Relaxed structures from a DFT study of Al on C's site at the coherent twin boundary on (111) in SiC (F-43m)

They can include metastable forms and reference structures, such as a clean host or a free molecule. Learned potentials proposed many of the starting structures, and made any amorphous part.

A guest at one site (AlC167Si168, charge -1), relaxed in r2SCAN:
336
Lattice="9.2414 -5.3355 0 0 10.671 0 0 0 35.2273" pbc="T T T"
C 4.627 -2.671 1.88
C 7.651 -2.584 1.877
Al 0 0 1.872
C 3.178 0.002 1.877
C 6.161 0 1.878
C 7.653 2.583 1.877
C 4.614 2.665 1.88
C 1.59 2.752 1.877
C 0 5.343 1.88
C 3.08 5.336 1.878
C 6.064 5.337 1.877
C 1.587 7.919 1.877
Si 6.164 -3.558 2.506
Si 4.662 -0.898 2.507
Si 7.688 -0.849 2.507
Si 6.132 1.747 2.507
Si 3.077 1.777 2.506
Si 4.579 4.438 2.507
Si 1.553 4.487 2.507
Si 0 7.118 2.506
Si 3.108 7.083 2.507
Si 1.776 -1.025 2.612
Si 0 2.051 2.612
Si 7.465 4.31 2.612
C 6.167 -3.56 4.403
C 4.631 -0.897 4.41
C 7.703 -0.875 4.41
C 3.074 1.776 4.403
C 6.148 1.774 4.41
C 4.61 4.438 4.41
C 1.538 4.46 4.41
C 0 7.121 4.403
C 3.093 7.109 4.41
C 1.59 -0.918 4.497
C 0 1.837 4.497
C 7.651 4.418 4.497
Si 7.702 -4.446 5.038
Si 6.171 -1.779 5.03
Si 1.539 0.889 5.038
Si 4.615 0.881 5.03
Si 7.697 0.899 5.03
Si 3.07 3.557 5.03
Si 1.544 6.235 5.03
Si 4.626 6.217 5.03
Si 0 8.894 5.037
Si 3.109 -1.795 5.073
Si 6.132 3.541 5.073
Si 0 3.591 5.073
C 7.699 -4.445 6.936
C 6.166 -1.78 6.927
C 1.542 0.891 6.936
C 4.616 0.886 6.927
C 7.7 0.896 6.927
C 3.075 3.555 6.927
C 1.541 6.231 6.927
C 4.625 6.221 6.927
C 0 8.891 6.935
C 3.102 -1.79 6.958
C 6.139 3.545 6.958
C 0 3.582 6.958
Si 4.633 -2.675 7.567
Si 7.705 -2.664 7.559
Si 0 0 7.554
Si 3.081 -0.004 7.559
Si 6.161 0 7.551
Si 1.536 2.671 7.559
Si 4.608 2.661 7.567
Si 7.696 2.67 7.559
Si 3.08 5.336 7.551
Si 6.16 5.331 7.559
Si 0 5.351 7.567
Si 1.545 8.005 7.559
C 4.628 -2.672 9.461
C 7.702 -2.666 9.456
C 0 0 9.453
C 3.081 -0.001 9.456
C 6.161 0 9.451
C 1.539 2.669 9.456
C 4.613 2.664 9.461
C 7.7 2.669 9.456
C 0 5.344 9.461
C 3.08 5.336 9.451
C 6.16 5.335 9.456
C 1.541 8.004 9.456
Si 7.701 -4.446 10.072
Si 3.083 -1.78 10.072
Si 6.164 -1.778 10.075
Si 1.54 0.89 10.072
Si 4.619 0.887 10.075
Si 7.699 0.892 10.075
Si 0 3.561 10.072
Si 3.077 3.557 10.075
Si 6.158 3.556 10.072
Si 1.541 6.228 10.075
Si 4.622 6.223 10.075
Si 0 8.893 10.072
C 7.701 -4.446 11.962
C 3.081 -1.779 11.963
C 6.162 -1.777 11.964
C 1.54 0.89 11.962
C 4.621 0.888 11.964
C 7.7 0.89 11.964
C 0 3.559 11.963
C 3.079 3.558 11.964
C 6.16 3.557 11.963
C 1.541 6.226 11.964
C 4.62 6.224 11.964
C 0 8.893 11.962
Si 6.161 -3.557 12.584
Si 1.54 -0.889 12.583
Si 4.621 -0.889 12.585
Si 7.701 -0.888 12.585
Si 0 1.779 12.583
Si 3.08 1.779 12.584
Si 6.16 1.779 12.585
Si 1.54 4.447 12.585
Si 4.62 4.446 12.585
Si 7.701 4.446 12.583
Si 0 7.115 12.584
Si 3.081 7.114 12.585
C 6.161 -3.557 14.473
C 1.54 -0.889 14.472
C 4.621 -0.889 14.474
C 7.701 -0.889 14.474
C 0 1.779 14.472
C 3.08 1.779 14.473
C 6.16 1.779 14.474
C 1.54 4.447 14.474
C 4.62 4.446 14.474
C 7.701 4.447 14.472
C 0 7.115 14.473
C 3.081 7.115 14.474
Si 4.621 -2.667 15.096
Si 7.701 -2.667 15.096
Si 0 0 15.095
Si 3.08 0 15.096
Si 6.161 0 15.096
Si 1.54 2.668 15.096
Si 4.62 2.668 15.096
Si 7.701 2.668 15.096
Si 0 5.336 15.096
Si 3.08 5.336 15.096
Si 6.161 5.336 15.096
Si 1.54 8.004 15.096
C 4.621 -2.667 16.983
C 7.701 -2.667 16.983
C 0 0 16.982
C 3.08 0 16.983
C 6.161 0 16.983
C 1.54 2.668 16.983
C 4.62 2.668 16.983
C 7.701 2.668 16.983
C 0 5.336 16.983
C 3.08 5.336 16.983
C 6.161 5.336 16.983
C 1.54 8.004 16.983
Si 7.701 -4.446 17.607
Si 3.08 -1.778 17.607
Si 6.161 -1.778 17.607
Si 1.54 0.89 17.607
Si 4.62 0.89 17.607
Si 7.701 0.89 17.607
Si 0 3.557 17.607
Si 3.08 3.557 17.607
Si 6.161 3.557 17.607
Si 1.54 6.225 17.607
Si 4.621 6.225 17.607
Si 0 8.893 17.607
C 7.701 -4.446 19.492
C 3.08 -1.778 19.492
C 6.161 -1.778 19.492
C 1.54 0.89 19.492
C 4.62 0.89 19.492
C 7.701 0.89 19.492
C 0 3.557 19.492
C 3.08 3.557 19.492
C 6.161 3.557 19.492
C 1.54 6.225 19.492
C 4.621 6.225 19.492
C 0 8.893 19.492
Si 6.161 -3.557 20.118
Si 1.54 -0.889 20.118
Si 4.621 -0.889 20.118
Si 7.701 -0.889 20.118
Si 0 1.779 20.118
Si 3.08 1.779 20.118
Si 6.161 1.779 20.118
Si 1.54 4.447 20.118
Si 4.62 4.447 20.118
Si 7.701 4.447 20.118
Si 0 7.114 20.118
Si 3.08 7.114 20.118
C 6.161 -3.557 22.001
C 1.54 -0.889 22.002
C 4.621 -0.889 22.002
C 7.701 -0.889 22.002
C 0 1.779 22.002
C 3.08 1.779 22.001
C 6.161 1.779 22.002
C 1.54 4.447 22.002
C 4.621 4.447 22.002
C 7.701 4.447 22.002
C 0 7.114 22.001
C 3.08 7.114 22.002
Si 4.621 -2.667 22.629
Si 7.701 -2.667 22.629
Si 0 0 22.63
Si 3.08 0.001 22.629
Si 6.161 0 22.629
Si 1.54 2.668 22.629
Si 4.621 2.668 22.629
Si 7.701 2.668 22.629
Si 0 5.336 22.629
Si 3.08 5.336 22.629
Si 6.161 5.336 22.629
Si 1.54 8.003 22.629
C 4.62 -2.667 24.51
C 7.7 -2.667 24.51
C 0 0 24.51
C 3.081 0.001 24.51
C 6.161 0 24.51
C 1.541 2.668 24.51
C 4.621 2.668 24.51
C 7.701 2.668 24.51
C 0 5.336 24.51
C 3.08 5.336 24.51
C 6.161 5.337 24.51
C 1.54 8.003 24.51
Si 7.701 -4.446 25.145
Si 3.08 -1.778 25.143
Si 6.16 -1.778 25.145
Si 1.54 0.89 25.145
Si 4.621 0.89 25.145
Si 7.701 0.889 25.145
Si 0 3.557 25.143
Si 3.081 3.558 25.145
Si 6.162 3.558 25.143
Si 1.54 6.225 25.145
Si 4.62 6.225 25.145
Si 0 8.893 25.145
C 7.701 -4.446 27.03
C 3.078 -1.777 27.027
C 6.16 -1.777 27.031
C 1.541 0.89 27.03
C 4.622 0.89 27.031
C 7.701 0.888 27.031
C 0 3.555 27.027
C 3.082 3.558 27.031
C 6.163 3.559 27.027
C 1.54 6.224 27.031
C 4.619 6.226 27.031
C 0 8.893 27.03
Si 4.616 -2.665 27.658
Si 7.7 -2.667 27.659
Si 0 0 27.66
Si 3.081 0.001 27.659
Si 6.161 0 27.664
Si 1.541 2.669 27.659
Si 4.625 2.671 27.658
Si 7.701 2.667 27.659
Si 0 5.331 27.658
Si 3.08 5.336 27.664
Si 6.16 5.336 27.659
Si 1.54 8.003 27.659
C 4.612 -2.662 29.533
C 7.699 -2.667 29.536
C 0 0 29.538
C 3.082 0.002 29.536
C 6.161 0 29.545
C 1.543 2.668 29.536
C 4.629 2.673 29.533
C 7.702 2.666 29.536
C 0 5.326 29.533
C 3.08 5.336 29.545
C 6.159 5.338 29.536
C 1.539 8.001 29.536
Si 6.15 -3.55 30.16
Si 1.542 -0.89 30.168
Si 4.618 -0.887 30.177
Si 7.701 -0.892 30.177
Si 0 1.781 30.168
Si 3.091 1.785 30.16
Si 6.164 1.78 30.177
Si 1.54 4.443 30.177
Si 4.623 4.448 30.177
Si 7.699 4.446 30.168
Si 0 7.102 30.16
Si 3.077 7.116 30.177
C 6.139 -3.544 32.026
C 1.542 -0.89 32.043
C 0 1.782 32.043
C 3.102 1.792 32.026
C 7.699 4.446 32.043
C 0 7.09 32.026
C 4.617 -0.885 32.059
C 7.7 -0.894 32.059
C 6.166 1.78 32.059
C 1.542 4.442 32.059
C 4.624 4.451 32.059
C 3.075 7.116 32.059
Si 7.674 -4.43 32.649
Si 1.567 0.905 32.649
Si 0 8.862 32.649
Si 3.076 -1.776 32.696
Si 6.155 -1.777 32.691
Si 4.624 0.895 32.691
Si 7.704 0.884 32.691
Si 0 3.553 32.696
Si 3.086 3.558 32.691
Si 6.165 3.56 32.696
Si 1.538 6.22 32.691
Si 4.617 6.23 32.691
C 7.645 -4.413 34.495
C 1.597 0.922 34.495
C 0 8.828 34.495
C 3.077 -1.776 34.583
C 6.154 -1.775 34.576
C 4.627 0.894 34.576
C 7.702 0.882 34.576
C 0 3.554 34.583
C 3.087 3.561 34.576
C 6.164 3.559 34.583
C 1.539 6.218 34.576
C 4.615 6.23 34.576
Si 0 0.001 34.912
Si 4.619 -2.667 35.218
Si 7.696 -2.665 35.213
Si 3.085 0.004 35.213
Si 6.161 0.001 35.216
Si 1.545 2.671 35.213
Si 4.622 2.669 35.218
Si 7.701 2.663 35.213
Si 0 5.335 35.218
Si 3.08 5.336 35.216
Si 6.156 5.339 35.213
Si 1.54 7.998 35.213

A guest at one site (AlC167Si168, charge -1), relaxed in r2SCAN:
336
Lattice="9.2414 -5.3355 0 0 10.671 0 0 0 35.2273" pbc="T T T"
C 4.621 -2.668 1.872
C 7.702 -2.668 1.873
C 0.001 0 1.873
C 3.081 0 1.873
C 6.162 0 1.872
C 1.541 2.668 1.873
C 4.621 2.668 1.872
C 7.702 2.668 1.873
C 0.001 5.336 1.872
C 3.081 5.335 1.872
C 6.162 5.335 1.873
C 1.541 8.003 1.873
Si 6.162 -3.557 2.501
Si 1.541 -0.889 2.501
Si 4.621 -0.889 2.5
Si 7.702 -0.889 2.5
Si 0.001 1.779 2.501
Si 3.081 1.778 2.501
Si 6.161 1.778 2.5
Si 1.541 4.446 2.5
Si 4.621 4.446 2.5
Si 7.702 4.446 2.501
Si 0.001 7.114 2.501
Si 3.081 7.114 2.5
C 6.161 -3.557 4.382
C 1.541 -0.889 4.383
C 4.621 -0.89 4.381
C 7.702 -0.889 4.381
C 0.001 1.779 4.383
C 3.081 1.779 4.382
C 6.161 1.778 4.381
C 1.541 4.446 4.381
C 4.621 4.446 4.381
C 7.702 4.446 4.383
C 0.001 7.114 4.382
C 3.081 7.114 4.381
Si 7.702 -4.446 5.012
Si 3.082 -1.779 5.012
Si 6.162 -1.778 5.011
Si 1.541 0.889 5.012
Si 4.622 0.889 5.011
Si 7.701 0.889 5.011
Si 0.001 3.558 5.012
Si 3.081 3.558 5.011
Si 6.161 3.557 5.012
Si 1.542 6.225 5.011
Si 4.621 6.224 5.011
Si 0.001 8.892 5.012
C 7.702 -4.446 6.891
C 3.083 -1.779 6.891
C 6.162 -1.777 6.89
C 1.541 0.889 6.891
C 4.622 0.888 6.89
C 7.7 0.889 6.89
C 0.001 3.559 6.891
C 3.08 3.558 6.89
C 6.16 3.556 6.891
C 1.542 6.225 6.89
C 4.621 6.223 6.89
C 0.001 8.892 6.891
Si 4.625 -2.67 7.525
Si 7.702 -2.667 7.526
Si 0.001 0 7.527
Si 3.082 0 7.526
Si 6.162 0 7.53
Si 1.541 2.669 7.526
Si 4.618 2.666 7.525
Si 7.701 2.667 7.526
Si 0.001 5.34 7.525
Si 3.081 5.336 7.53
Si 6.16 5.335 7.526
Si 1.542 8.003 7.526
C 4.63 -2.673 9.406
C 7.703 -2.665 9.409
C 0.001 0 9.411
C 3.083 -0.002 9.409
C 6.162 0 9.417
C 1.54 2.67 9.409
C 4.613 2.663 9.406
C 7.699 2.667 9.409
C 0.001 5.345 9.406
C 3.081 5.336 9.417
C 6.16 5.333 9.409
C 1.544 8.003 9.409
Si 7.7 -4.445 10.039
Si 3.092 -1.785 10.032
Si 6.164 -1.78 10.048
Si 1.543 0.89 10.039
Si 4.619 0.887 10.048
Si 7.701 0.892 10.048
Si 0.001 3.57 10.032
Si 3.078 3.556 10.048
Si 6.151 3.551 10.032
Si 1.541 6.228 10.048
Si 4.624 6.223 10.048
Si 0.001 8.89 10.039
C 7.7 -4.445 11.914
C 3.103 -1.791 11.897
C 6.167 -1.78 11.93
C 1.543 0.891 11.914
C 4.618 0.885 11.93
C 7.7 0.894 11.93
C 6.14 3.544 11.897
C 0.001 3.582 11.897
C 3.076 3.556 11.93
C 1.542 6.23 11.93
C 4.625 6.221 11.93
C 0.001 8.89 11.914
Si 1.568 -0.905 12.52
Si 0.001 1.81 12.52
Si 7.675 4.431 12.52
Si 6.166 -3.559 12.567
Si 4.625 -0.894 12.563
Si 7.704 -0.884 12.563
Si 3.077 1.776 12.567
Si 6.156 1.778 12.563
Si 4.618 4.441 12.563
Si 1.538 4.452 12.563
Si 0.001 7.119 12.567
Si 3.087 7.113 12.563
C 1.597 -0.921 14.366
C 4.627 -0.894 14.447
C 7.703 -0.882 14.447
C 0.001 1.843 14.366
C 6.155 1.775 14.448
C 4.615 4.442 14.448
C 7.646 4.414 14.366
C 1.54 4.454 14.447
C 3.088 7.111 14.447
C 6.165 -3.559 14.454
C 3.078 1.777 14.453
C 0.001 7.118 14.454
Si 0 0 14.787
Si 4.622 -2.668 15.089
Si 7.702 -2.663 15.084
Si 3.086 -0.003 15.084
Si 6.162 0 15.087
Si 1.541 2.673 15.084
Si 4.62 2.667 15.089
Si 7.697 2.665 15.084
Si 0.001 5.337 15.089
Si 3.081 5.336 15.087
Si 6.157 5.333 15.084
Si 1.546 8.001 15.084
C 4.615 -2.664 16.978
C 7.655 -2.584 16.975
Al 0.001 0 16.974
C 3.178 -0.001 16.975
C 6.162 0 16.977
C 7.652 2.584 16.975
C 4.628 2.672 16.978
C 1.589 2.752 16.975
C 0.001 5.328 16.978
C 3.081 5.336 16.977
C 6.065 5.334 16.975
C 1.59 7.92 16.975
Si 3.078 -1.776 17.604
Si 6.134 -1.748 17.605
Si 7.689 0.849 17.606
Si 4.663 0.898 17.605
Si 0.001 3.553 17.604
Si 3.11 3.589 17.605
Si 6.165 3.559 17.604
Si 1.554 6.185 17.605
Si 4.58 6.234 17.606
Si 7.465 -4.31 17.712
Si 1.778 1.026 17.711
Si 0 8.619 17.712
C 3.075 -1.775 19.501
C 6.149 -1.773 19.509
C 4.632 0.898 19.509
C 7.704 0.876 19.509
C 0.001 3.55 19.501
C 3.094 3.562 19.509
C 6.168 3.561 19.501
C 1.539 6.211 19.509
C 4.611 6.234 19.509
C 7.652 -4.417 19.596
C 1.592 0.919 19.596
C 0.001 8.834 19.596
Si 1.54 -0.888 20.136
Si 4.615 -0.881 20.129
Si 7.698 -0.899 20.129
Si 0.001 1.777 20.137
Si 6.172 1.78 20.129
Si 1.545 4.437 20.129
Si 7.703 4.447 20.137
Si 4.628 4.455 20.129
Si 3.071 7.115 20.129
Si 6.132 -3.54 20.173
Si 3.111 1.796 20.173
Si 0.001 7.08 20.173
C 1.542 -0.89 22.035
C 4.616 -0.885 22.026
C 7.701 -0.896 22.026
C 0.001 1.78 22.035
C 6.168 1.781 22.026
C 1.542 4.44 22.026
C 7.7 4.446 22.035
C 4.626 4.45 22.026
C 3.075 7.116 22.026
C 6.14 -3.544 22.059
C 3.103 1.791 22.059
C 0.001 7.089 22.059
Si 0.001 0 22.649
Si 6.162 0 22.644
Si 3.081 5.336 22.644
Si 4.608 -2.66 22.661
Si 7.697 -2.67 22.654
Si 3.082 0.005 22.654
Si 1.545 2.666 22.654
Si 4.635 2.675 22.661
Si 7.706 2.665 22.654
Si 0.001 5.32 22.661
Si 6.161 5.34 22.654
Si 1.537 8 22.654
C 4.613 -2.663 24.55
C 7.701 -2.668 24.546
C 0.001 0 24.543
C 3.082 0.001 24.546
C 6.162 0 24.538
C 1.542 2.668 24.546
C 4.629 2.672 24.55
C 7.702 2.667 24.546
C 0.001 5.326 24.55
C 3.081 5.336 24.538
C 6.161 5.336 24.546
C 1.54 8.002 24.546
Si 7.702 -4.446 25.168
Si 3.077 -1.776 25.173
Si 6.16 -1.778 25.167
Si 1.541 0.889 25.168
Si 4.623 0.891 25.167
Si 7.702 0.887 25.167
Si 0.001 3.553 25.173
Si 3.083 3.558 25.167
Si 6.165 3.559 25.173
Si 1.54 6.223 25.167
Si 4.62 6.226 25.167
Si 0.001 8.892 25.168
C 7.702 -4.446 27.064
C 3.079 -1.778 27.067
C 6.161 -1.778 27.063
C 1.541 0.889 27.064
C 4.622 0.889 27.063
C 7.702 0.889 27.063
C 0.001 3.555 27.067
C 3.082 3.557 27.063
C 6.163 3.558 27.067
C 1.541 6.224 27.063
C 4.621 6.225 27.063
C 0.001 8.892 27.064
Si 4.621 -2.667 27.683
Si 7.701 -2.668 27.683
Si 0.001 0 27.683
Si 3.081 0.001 27.683
Si 6.162 0 27.683
Si 1.541 2.667 27.683
Si 4.622 2.668 27.683
Si 7.702 2.667 27.683
Si 0.001 5.335 27.682
Si 3.081 5.335 27.683
Si 6.162 5.336 27.683
Si 1.54 8.003 27.683
C 4.621 -2.668 29.571
C 7.701 -2.668 29.571
C 0.001 0 29.571
C 3.081 0 29.572
C 6.162 0 29.571
C 1.541 2.668 29.572
C 4.621 2.668 29.571
C 7.702 2.667 29.571
C 0.001 5.335 29.571
C 3.081 5.335 29.571
C 6.161 5.336 29.571
C 1.54 8.003 29.572
Si 6.161 -3.557 30.195
Si 1.541 -0.889 30.194
Si 4.621 -0.889 30.194
Si 7.702 -0.889 30.194
Si 0.001 1.778 30.194
Si 3.081 1.779 30.195
Si 6.162 1.778 30.194
Si 1.541 4.446 30.194
Si 4.621 4.446 30.194
Si 7.702 4.446 30.194
Si 0.001 7.114 30.195
Si 3.081 7.114 30.194
C 6.161 -3.557 32.081
C 1.541 -0.889 32.081
C 4.621 -0.889 32.081
C 7.702 -0.889 32.081
C 0.001 1.778 32.081
C 3.081 1.779 32.081
C 6.162 1.778 32.081
C 1.541 4.446 32.081
C 4.621 4.446 32.081
C 7.702 4.446 32.081
C 0.001 7.114 32.081
C 3.081 7.114 32.081
Si 7.702 -4.446 32.705
Si 3.081 -1.779 32.705
Si 6.162 -1.779 32.705
Si 1.541 0.889 32.705
Si 4.621 0.889 32.705
Si 7.702 0.889 32.705
Si 0.001 3.557 32.705
Si 3.081 3.557 32.705
Si 6.162 3.557 32.705
Si 1.541 6.225 32.705
Si 4.621 6.225 32.705
Si 0.001 8.892 32.705
C 7.702 -4.446 34.591
C 3.081 -1.779 34.59
C 6.162 -1.779 34.59
C 1.541 0.889 34.591
C 4.621 0.889 34.59
C 7.702 0.889 34.59
C 0.001 3.557 34.59
C 3.081 3.557 34.59
C 6.162 3.557 34.59
C 1.541 6.225 34.59
C 4.621 6.225 34.59
C 0.001 8.893 34.591
Si 4.621 -2.668 35.217
Si 7.702 -2.668 35.217
Si 0.001 0 35.217
Si 3.081 0 35.217
Si 6.162 0 35.217
Si 1.541 2.668 35.217
Si 4.621 2.668 35.217
Si 7.702 2.668 35.217
Si 0.001 5.336 35.217
Si 3.081 5.335 35.217
Si 6.162 5.335 35.217
Si 1.541 8.003 35.217
